Monoclinic SrCa2Zn2P4 from first principles

SrCa2Zn2P4 was built from Sr3Zn2P4 (C2/m; itself a constructed crystal) by replacing 66.7% of the Sr by Ca in an ordered pattern.

How was it computed?
Our DFT code relaxed the cell in r2SCAN, with our DFT code's soft PAW datasets, plane waves to 500 eV, Gaussian smearing of 0.02 eV. A copy was also relaxed with PBEsol (our DFT code) and the machine-learned potential MACE-MPA-0.

Computing times, on virtual CPUs of a shared AMD EPYC server
Method | k-points | One run
r2SCAN (our DFT code) | 7×5×7 | 79 s on 1 CPU
PBEsol (our DFT code) | 7×5×7 | 42 s on 1 CPU
r2SCAN+rVV10 (VASP) | 7×5×7 | not given
r2SCAN50 (VASP) | 4×3×4 | not given
HSE06 (our DFT code) | 4×3×4 | 77 s on 1 CPU
MACE-MPA-0 | n/a | under 1 s on 1 CPU
One run is the wall time to compute the 9-atom cell from scratch, at fixed geometry with those k-points, plus any analysis of its bands, orbitals and charges, which differs between methods. Semilocal runs correct the energies, forces and stresses of HSE06 (our DFT code) for a coarse k-mesh, and a single run's time leaves them out.

The formation energy's elemental references include orthorhombic P.

Where are the atoms?
data_SrCa2Zn2P4
_symmetry_space_group_name_H-M 'C2/m'
_symmetry_Int_Tables_number 12
_cell_length_a 15.404
_cell_length_b 4.048
_cell_length_c 6.724
_cell_angle_alpha 90
_cell_angle_beta 114.09
_cell_angle_gamma 90
loop_
_atom_site_label
_atom_site_fract_x
_atom_site_fract_y
_atom_site_fract_z
P1 0.2111 0 0.1988
P2 0.4923 0 0.328
Zn1 0.3266 0 0.0308
Sr1 0 0 0
Ca1 0.1421 0 0.5688

What does the calculation predict?
Property | r2SCAN | PBEsol | MACE-MPA-0
Formation energy (eV/atom) | −0.992 | −0.869 | −0.848
Volume per atom (Å³) | 21.27 | 20.56 | 21.66
Bulk modulus (GPa) | n/a | 63 | 60
Shear modulus (GPa) | n/a | 40 | 35
Debye temperature from elasticity (K) | n/a | 393 | 372

It has no band gap in r2SCAN.

What is known of its stability?
At 0 K, r2SCAN finds no imaginary vibration at the zone centre. Its r2SCAN energy of mixing from Sr3Zn2P4 and Ca3Zn2P4 in the C2/m structure is +25 meV/atom.